Relaxed surfaces of GaSI (Pca21)

Miller indices refer to the conventional cell with roughly a = 6.5 Å, b = 8.8 Å, c = 6.1 Å. A slab's termination, or an adsorbate's site, needn't be the most stable one. Unless it was free, the lattice is the bulk crystal's, which may come from another functional.

A (010) slab (8 Ga, 8 I and 8 S atoms), relaxed in r2SCAN+rVV10:
24
Lattice="6.0647 0 0 0 6.4474 0 0 0 30.1191" pbc="T T F"
I 2.293 0.19 7.131
I 5.326 3.034 7.131
Ga 6.056 3.789 9.376
Ga 3.024 5.882 9.376
S 2.309 3.679 9.5
S 5.341 5.992 9.5
S 2.311 0.454 11.309
S 5.343 2.77 11.309
Ga 6.056 0.565 11.434
Ga 3.024 2.659 11.434
I 2.286 3.415 13.678
I 5.318 6.256 13.678
I 2.286 0.192 16.442
I 5.318 3.032 16.442
Ga 6.056 3.788 18.685
Ga 3.024 5.883 18.685
S 2.311 3.678 18.81
S 5.343 5.993 18.81
S 2.309 0.455 20.619
S 5.341 2.768 20.619
Ga 6.056 0.565 20.744
Ga 3.024 2.658 20.744
I 2.293 3.414 22.988
I 5.326 6.258 22.988
